Relaxed surfaces of PbMg3Ti4O12 (R-3)

Miller indices refer to the conventional cell with roughly a = 5.1 Å, c = 127.6 Å. A slab's termination, or an adsorbate's site, needn't be the most stable one. Unless it was free, the lattice is the bulk crystal's, which may come from another functional.

A (0001) slab (12 Mg, 48 O, 4 Pb and 16 Ti atoms), relaxed in r2SCAN with the first 62 atoms held:
80
Lattice="5.0751 0 0 -2.5376 4.3952 0 0 0 54.3656" pbc="T T F"
Mg 0 0 11.652
Mg 0 2.93 12.277
O 1.548 0.092 13.159
O 4.222 1.294 13.159
O 1.843 3.009 13.159
Ti 2.538 1.465 13.945
Ti 0 0 14.581
O 3.392 0.17 15.37
O 0.989 1.373 15.37
O 3.232 2.852 15.37
Mg 0 2.93 16.272
Mg 2.538 1.465 16.869
O -0.694 1.542 17.77
O 1.549 3.023 17.77
O -0.855 4.225 17.77
Ti 0 0 18.562
Ti 0 2.93 19.193
O 0.694 1.388 19.985
O -1.682 3.1 19.985
O 0.989 4.302 19.985
Mg 2.538 1.465 20.885
Mg 0 0 21.484
O 1.844 0.077 22.384
O 4.087 1.558 22.384
O 1.682 2.76 22.384
Ti 0 2.93 23.176
Ti 2.538 1.465 23.807
O 0.855 1.635 24.599
O -1.549 2.837 24.599
O 0.694 4.318 24.599
Mg 0 0 25.499
Mg 0 2.93 26.098
O 1.549 0.093 26.998
O 4.22 1.295 26.998
O 1.844 3.007 26.998
Ti 2.538 1.465 27.79
Ti 0 0 28.421
O 3.393 0.17 29.213
O 0.988 1.372 29.213
O 3.231 2.853 29.213
Mg 0 2.93 30.114
Mg 2.538 1.465 30.711
O -0.694 1.543 31.612
O 1.549 3.022 31.612
O -0.854 4.225 31.612
Ti 0 0 32.402
Ti 0 2.93 33.038
O 0.694 1.386 33.824
O -1.684 3.101 33.824
O 0.99 4.303 33.824
Mg 2.538 1.465 34.706
Mg 0 0 35.331
O 1.851 0.059 36.226
O 4.099 1.574 36.226
O 1.663 2.763 36.226
Ti 0 2.93 37.101
Ti 2.538 1.465 37.572
O 0.896 1.628 38.429
O -1.576 2.805 38.429
O 0.68 4.357 38.429
Pb 0 0 39.633
Pb 2.538 1.465 42.444
Pb 0 0 7.349
O 1.853 0.037 8.555
O 4.116 1.587 8.555
O 1.643 2.772 8.555
Ti 0 2.93 9.411
Ti 2.538 1.465 9.882
O 0.875 1.633 10.757
O -1.561 2.821 10.757
O 0.686 4.337 10.757
O -0.673 1.466 43.642
O 1.605 3.079 43.642
O -0.931 4.245 43.642
Ti 0 0 44.715
Ti 0 2.93 44.743
O 0.679 1.464 45.814
O -1.609 3.075 45.814
O 0.93 4.251 45.814
Pb 2.538 1.465 47.015

A (0001) slab (12 Mg, 48 O, 4 Pb and 16 Ti atoms), relaxed in r2SCAN:
80
Lattice="5.0751 0 0 -2.5376 4.3952 0 0 0 56.5454" pbc="T T F"
Ti 0 0 7.704
O 3.379 0.055 8.115
O 0.896 1.442 8.115
O 3.338 2.899 8.115
Mg 0 2.93 9.085
Mg 2.538 1.465 9.413
O -0.709 1.527 10.502
O 1.569 3.018 10.502
O -0.861 4.245 10.502
Ti 0 0 11.314
Ti 0 2.93 11.931
O 0.687 1.392 12.729
O -1.675 3.104 12.729
O 0.988 4.294 12.729
Mg 2.538 1.465 13.619
Mg 0 0 14.23
O 1.844 0.078 15.125
O 4.085 1.558 15.125
O 1.683 2.759 15.125
Ti 0 2.93 15.914
Ti 2.538 1.465 16.55
O 0.853 1.635 17.336
O -1.548 2.839 17.336
O 0.695 4.316 17.336
Mg 0 0 18.219
Mg 0 2.93 18.843
O 1.561 0.109 19.739
O 4.2 1.298 19.739
O 1.851 2.989 19.739
Ti 2.538 1.465 20.614
Ti 0 0 21.085
O 3.434 0.163 21.942
O 0.962 1.34 21.942
O 3.218 2.892 21.942
Pb 0 2.93 23.147
Pb 0 0 25.987
O 1.863 0.001 27.186
O 4.143 1.613 27.186
O 1.607 2.781 27.186
Ti 2.538 1.465 28.285
Ti 0 2.93 28.26
O 0.931 1.614 29.359
O -1.605 2.782 29.359
O 0.675 4.394 29.359
Pb 0 0 30.558
Pb 2.538 1.465 33.399
O -0.68 1.503 34.603
O 1.576 3.055 34.603
O -0.896 4.233 34.603
Ti 0 0 35.46
Ti 0 2.93 35.931
O 0.686 1.406 36.806
O -1.663 3.098 36.806
O 0.976 4.286 36.806
Mg 2.538 1.465 37.703
Mg 0 0 38.326
O 1.843 0.079 39.209
O 4.085 1.556 39.209
O 1.685 2.76 39.209
Ti 0 2.93 39.996
Ti 2.538 1.465 40.631
O 0.854 1.636 41.421
O -1.548 2.837 41.421
O 0.694 4.317 41.421
Mg 0 0 42.315
Mg 0 2.93 42.926
O 1.549 0.101 43.817
O 4.213 1.291 43.817
O 1.851 3.003 43.817
Ti 2.538 1.465 44.614
Ti 0 0 45.232
O 3.398 0.15 46.044
O 0.968 1.377 46.044
O 3.246 2.868 46.044
Mg 0 2.93 47.132
Mg 2.538 1.465 47.46
O -0.801 1.496 48.43
O 1.642 2.954 48.43
O -0.841 4.34 48.43
Ti 0 0 48.841
